Relaxed structures from a DFT study of OH adsorbed on bare rutile SnO2(110)

They can include metastable forms and reference structures, such as a clean host or a free molecule. Learned potentials proposed many of the starting structures, and made any amorphous part.

A slab (HO97Sn48, net moment 1 μB), relaxed in r2SCAN+rVV10 with the first 72 atoms held:
146
Lattice="11.7086 0 0 4.0184 10.9974 0 0 0 30" pbc="T T F"
O 7.163 0.916 5
O 9.784 2.749 5
O 12.405 4.582 5
O 3.318 6.415 5
O 5.939 8.248 5
O 8.56 10.081 5
Sn 5.852 0 6.164
Sn 8.473 1.833 6.164
Sn 11.095 3.666 6.164
Sn 13.716 5.498 6.164
Sn 4.628 7.331 6.164
Sn 7.25 9.164 6.164
O 9.682 0.104 6.285
O 4.644 1.728 6.286
O 12.303 1.937 6.285
O 7.265 3.561 6.286
O 3.216 3.77 6.285
O 9.886 5.394 6.286
O 5.837 5.603 6.285
O 12.507 7.226 6.286
O 8.458 7.436 6.285
O 3.42 9.059 6.286
O 11.079 9.269 6.285
O 6.041 10.892 6.286
Sn 11.706 0 6.57
Sn 2.619 1.833 6.57
Sn 5.24 3.666 6.57
Sn 7.861 5.498 6.57
Sn 10.482 7.331 6.57
Sn 13.104 9.164 6.57
O 7.163 0.916 7.616
O 9.784 2.749 7.616
O 12.405 4.582 7.616
O 3.318 6.415 7.616
O 5.939 8.248 7.616
O 8.56 10.08 7.616
O 11.706 0 8.556
O 2.619 1.833 8.556
O 5.24 3.666 8.556
O 7.861 5.499 8.556
O 10.482 7.332 8.556
O 13.103 9.165 8.556
Sn 7.163 0.916 9.634
Sn 9.784 2.749 9.634
Sn 12.405 4.582 9.634
Sn 3.317 6.415 9.634
Sn 5.939 8.248 9.634
Sn 8.56 10.081 9.634
O 9.226 0.756 9.745
O 5.099 1.077 9.744
O 11.848 2.589 9.745
O 7.72 2.91 9.744
O 2.76 4.421 9.745
O 10.341 4.743 9.744
O 5.381 6.254 9.745
O 12.962 6.576 9.744
O 8.002 8.087 9.745
O 3.875 8.409 9.744
O 10.623 9.92 9.745
O 6.496 10.242 9.744
Sn 1.308 0.916 9.898
Sn 3.929 2.749 9.898
Sn 6.551 4.582 9.898
Sn 9.172 6.415 9.898
Sn 11.793 8.248 9.898
Sn 14.414 10.081 9.898
O 11.706 0 11.166
O 2.619 1.833 11.166
O 5.24 3.666 11.166
O 7.861 5.498 11.166
O 10.482 7.331 11.166
O 13.104 9.164 11.166
O 7.164 0.952 11.721
O 9.771 2.771 11.739
O 12.371 4.593 11.721
O 3.314 6.429 11.715
O 5.931 8.258 11.721
O 8.548 10.088 11.715
Sn 5.85 0.008 12.966
Sn 8.481 1.849 13.032
Sn 11.076 3.666 13.04
Sn 13.709 5.502 12.966
Sn 4.622 7.341 12.988
Sn 7.242 9.174 12.989
O 9.643 0.165 13.125
O 12.258 1.995 13.128
O 3.172 3.83 13.089
O 5.795 5.669 13.128
O 8.409 7.498 13.127
O 11.038 9.333 13.09
O 4.674 1.675 13.16
O 7.292 3.521 13.186
Sn 5.223 3.675 13.229
O 9.913 5.356 13.181
Sn 7.852 5.512 13.244
O 12.545 7.18 13.162
Sn 10.478 7.351 13.234
O 3.454 9.01 13.161
Sn 13.095 9.18 13.25
O 6.076 10.844 13.16
Sn 11.697 0.012 13.255
Sn 2.607 1.847 13.251
O 7.166 0.862 14.307
O 12.465 4.556 14.308
O 3.332 6.401 14.328
O 5.944 8.241 14.334
O 8.568 10.062 14.328
O 9.791 2.728 14.398
O 5.131 3.738 15.239
O 10.444 7.467 15.243
O 11.688 0.025 15.276
O 2.578 1.882 15.272
O 7.799 5.584 15.287
O 13.07 9.226 15.271
Sn 7.144 0.907 16.283
O 7.642 2.862 16.334
Sn 12.414 4.6 16.289
O 10.408 4.802 16.252
Sn 3.325 6.423 16.312
Sn 5.919 8.277 16.315
Sn 8.55 10.071 16.313
O 5.112 1.026 16.541
Sn 9.725 2.844 16.463
O 13.004 6.549 16.538
Sn 6.503 4.549 16.61
Sn 9.226 6.434 16.63
O 3.899 8.365 16.576
O 6.529 10.204 16.576
O 9.137 0.853 16.679
Sn 1.275 0.96 16.723
Sn 3.907 2.749 16.724
O 11.79 2.705 16.66
O 2.724 4.503 16.66
O 5.367 6.327 16.677
O 7.939 8.12 16.678
Sn 11.8 8.269 16.721
O 10.56 9.982 16.663
Sn 14.386 10.127 16.722
O 11.707 0.001 17.89
O 2.622 1.816 17.895
O 5.272 3.643 17.863
O 7.965 5.339 17.884
O 10.499 7.296 17.864
O 13.116 9.159 17.893
O 9.409 3.598 18.361
H 8.682 3.211 18.867

A slab (HO97Sn48, net moment 1 μB), relaxed in r2SCAN+rVV10 with the first 72 atoms held:
146
Lattice="11.7086 0 0 4.0184 10.9974 0 0 0 30" pbc="T T F"
O 7.163 0.916 5
O 9.784 2.749 5
O 12.405 4.582 5
O 3.318 6.415 5
O 5.939 8.248 5
O 8.56 10.081 5
Sn 5.852 0 6.164
Sn 8.473 1.833 6.164
Sn 11.095 3.666 6.164
Sn 13.716 5.498 6.164
Sn 4.628 7.331 6.164
Sn 7.25 9.164 6.164
O 9.682 0.104 6.285
O 4.644 1.728 6.286
O 12.303 1.937 6.285
O 7.265 3.561 6.286
O 3.216 3.77 6.285
O 9.886 5.394 6.286
O 5.837 5.603 6.285
O 12.507 7.226 6.286
O 8.458 7.436 6.285
O 3.42 9.059 6.286
O 11.079 9.269 6.285
O 6.041 10.892 6.286
Sn 11.706 0 6.57
Sn 2.619 1.833 6.57
Sn 5.24 3.666 6.57
Sn 7.861 5.498 6.57
Sn 10.482 7.331 6.57
Sn 13.104 9.164 6.57
O 7.163 0.916 7.616
O 9.784 2.749 7.616
O 12.405 4.582 7.616
O 3.318 6.415 7.616
O 5.939 8.248 7.616
O 8.56 10.08 7.616
O 11.706 0 8.556
O 2.619 1.833 8.556
O 5.24 3.666 8.556
O 7.861 5.499 8.556
O 10.482 7.332 8.556
O 13.103 9.165 8.556
Sn 7.163 0.916 9.634
Sn 9.784 2.749 9.634
Sn 12.405 4.582 9.634
Sn 3.317 6.415 9.634
Sn 5.939 8.248 9.634
Sn 8.56 10.081 9.634
O 9.226 0.756 9.745
O 5.099 1.077 9.744
O 11.848 2.589 9.745
O 7.72 2.91 9.744
O 2.76 4.421 9.745
O 10.341 4.743 9.744
O 5.381 6.254 9.745
O 12.962 6.576 9.744
O 8.002 8.087 9.745
O 3.875 8.409 9.744
O 10.623 9.92 9.745
O 6.496 10.242 9.744
Sn 1.308 0.916 9.898
Sn 3.929 2.749 9.898
Sn 6.551 4.582 9.898
Sn 9.172 6.415 9.898
Sn 11.793 8.248 9.898
Sn 14.414 10.081 9.898
O 11.706 0 11.166
O 2.619 1.833 11.166
O 5.24 3.666 11.166
O 7.861 5.498 11.166
O 10.482 7.331 11.166
O 13.104 9.164 11.166
O 7.165 0.903 11.715
O 9.817 2.74 11.722
O 12.417 4.561 11.74
O 3.316 6.381 11.721
O 5.95 8.241 11.715
O 8.566 10.072 11.721
Sn 8.479 1.83 12.966
Sn 11.111 3.666 13.04
Sn 13.707 5.483 13.031
Sn 4.63 7.325 12.966
Sn 7.256 9.156 12.989
Sn 9.876 10.989 12.989
O 4.684 1.663 13.129
O 7.308 3.502 13.09
O 9.93 5.337 13.128
O 12.545 7.167 13.126
O 3.46 8.997 13.091
O 6.088 10.832 13.127
O 9.643 0.152 13.162
Sn 2.627 1.82 13.244
O 12.275 1.977 13.181
Sn 5.256 3.658 13.229
O 3.188 3.811 13.186
O 5.805 5.657 13.16
O 8.422 7.486 13.16
Sn 13.111 9.15 13.25
O 11.044 9.32 13.16
Sn 4.019 10.978 13.234
Sn 7.873 5.486 13.251
Sn 10.49 7.32 13.255
O 7.147 0.931 14.328
O 9.724 2.775 14.309
O 3.314 6.469 14.307
O 5.929 8.267 14.328
O 8.554 10.088 14.335
O 12.396 4.604 14.398
O 5.349 3.595 15.239
O 4.053 10.864 15.243
O 2.679 1.749 15.287
O 7.901 5.451 15.272
O 10.499 7.308 15.276
O 13.136 9.104 15.271
Sn 7.155 0.909 16.312
O 11.779 2.531 16.256
Sn 9.773 2.733 16.289
O 2.837 4.47 16.336
Sn 3.335 6.426 16.283
Sn 5.947 8.258 16.313
Sn 8.579 10.052 16.315
O 9.184 0.784 16.539
Sn 12.463 4.489 16.462
O 5.367 6.307 16.542
Sn 1.253 0.898 16.629
Sn 3.976 2.783 16.608
O 7.968 8.126 16.577
O 10.599 9.965 16.576
O 5.112 1.005 16.676
O 7.755 2.83 16.66
Sn 6.572 4.583 16.724
O 10.397 4.627 16.66
Sn 9.204 6.372 16.723
O 13.051 6.479 16.68
Sn 11.82 8.203 16.722
O 3.937 8.348 16.662
Sn 14.406 10.061 16.721
O 6.558 10.21 16.678
O 11.69 0.036 17.865
O 2.514 1.994 17.884
O 5.206 3.69 17.862
O 7.857 5.516 17.895
O 10.481 7.332 17.889
O 13.089 9.172 17.893
O 12.784 3.737 18.363
H 1.805 4.127 18.864

A slab (HO97Sn48, net moment 1 μB), relaxed in r2SCAN+rVV10 with the first 72 atoms held:
146
Lattice="11.7086 0 0 4.0184 10.9974 0 0 0 30" pbc="T T F"
O 7.163 0.916 5
O 9.784 2.749 5
O 12.405 4.582 5
O 3.318 6.415 5
O 5.939 8.248 5
O 8.56 10.081 5
Sn 5.852 0 6.164
Sn 8.473 1.833 6.164
Sn 11.095 3.666 6.164
Sn 13.716 5.498 6.164
Sn 4.628 7.331 6.164
Sn 7.25 9.164 6.164
O 9.682 0.104 6.285
O 4.644 1.728 6.286
O 12.303 1.937 6.285
O 7.265 3.561 6.286
O 3.216 3.77 6.285
O 9.886 5.394 6.286
O 5.837 5.603 6.285
O 12.507 7.226 6.286
O 8.458 7.436 6.285
O 3.42 9.059 6.286
O 11.079 9.269 6.285
O 6.041 10.892 6.286
Sn 11.706 0 6.57
Sn 2.619 1.833 6.57
Sn 5.24 3.666 6.57
Sn 7.861 5.498 6.57
Sn 10.482 7.331 6.57
Sn 13.104 9.164 6.57
O 7.163 0.916 7.616
O 9.784 2.749 7.616
O 12.405 4.582 7.616
O 3.318 6.415 7.616
O 5.939 8.248 7.616
O 8.56 10.08 7.616
O 11.706 0 8.556
O 2.619 1.833 8.556
O 5.24 3.666 8.556
O 7.861 5.499 8.556
O 10.482 7.332 8.556
O 13.103 9.165 8.556
Sn 7.163 0.916 9.634
Sn 9.784 2.749 9.634
Sn 12.405 4.582 9.634
Sn 3.317 6.415 9.634
Sn 5.939 8.248 9.634
Sn 8.56 10.081 9.634
O 9.226 0.756 9.745
O 5.099 1.077 9.744
O 11.848 2.589 9.745
O 7.72 2.91 9.744
O 2.76 4.421 9.745
O 10.341 4.743 9.744
O 5.381 6.254 9.745
O 12.962 6.576 9.744
O 8.002 8.087 9.745
O 3.875 8.409 9.744
O 10.623 9.92 9.745
O 6.496 10.242 9.744
Sn 1.308 0.916 9.898
Sn 3.929 2.749 9.898
Sn 6.551 4.582 9.898
Sn 9.172 6.415 9.898
Sn 11.793 8.248 9.898
Sn 14.414 10.081 9.898
O 11.706 0 11.166
O 2.619 1.833 11.166
O 5.24 3.666 11.166
O 7.861 5.498 11.166
O 10.482 7.331 11.166
O 13.104 9.164 11.166
O 7.168 0.911 11.727
O 9.789 2.742 11.726
O 12.408 4.575 11.727
O 3.31 6.43 11.727
O 5.929 8.262 11.727
O 8.548 10.093 11.727
Sn 5.851 0.001 12.994
Sn 8.471 1.835 12.991
Sn 11.093 3.669 12.991
Sn 13.715 5.5 12.994
Sn 4.628 7.333 12.994
Sn 7.248 9.166 12.994
O 3.181 3.832 13.141
O 11.033 9.323 13.141
Sn 11.703 0.005 13.247
O 9.647 0.159 13.179
O 4.688 1.677 13.152
Sn 2.627 1.842 13.224
O 12.264 1.989 13.179
O 7.304 3.507 13.159
O 9.923 5.338 13.159
O 5.797 5.662 13.15
O 12.54 7.168 13.152
O 8.416 7.494 13.15
O 3.457 9.015 13.192
Sn 13.092 9.16 13.224
O 6.071 10.842 13.192
Sn 5.242 3.671 13.254
Sn 7.859 5.502 13.252
Sn 10.476 7.331 13.255
O 7.171 0.909 14.345
O 9.787 2.745 14.337
O 12.409 4.572 14.345
O 3.317 6.417 14.344
O 5.942 8.243 14.34
O 8.559 10.082 14.343
O 2.652 1.878 15.245
O 13.051 9.15 15.245
O 11.69 0.023 15.336
O 5.241 3.683 15.285
O 7.855 5.508 15.282
O 10.466 7.337 15.285
Sn 7.167 0.911 16.331
Sn 9.773 2.766 16.316
Sn 12.41 4.577 16.331
Sn 3.312 6.42 16.329
Sn 5.943 8.244 16.323
Sn 8.558 10.089 16.328
O 9.222 0.806 16.64
Sn 1.383 0.968 16.6
O 5.135 1.028 16.613
O 11.803 2.61 16.64
O 7.758 2.846 16.619
O 2.722 4.476 16.635
O 10.39 4.686 16.62
O 5.329 6.324 16.648
O 12.997 6.526 16.613
O 7.956 8.161 16.648
O 3.907 8.391 16.578
O 10.586 9.975 16.635
Sn 14.341 10.03 16.602
O 6.503 10.206 16.577
Sn 3.957 2.771 16.744
Sn 6.553 4.59 16.733
Sn 9.164 6.416 16.733
Sn 11.764 8.23 16.744
O 2.617 1.819 17.877
O 5.257 3.673 17.92
O 7.865 5.493 17.905
O 10.47 7.319 17.92
O 13.117 9.162 17.878
O 11.684 0.035 17.953
O 4.65 10.094 18.849
H 4.402 10.475 19.702
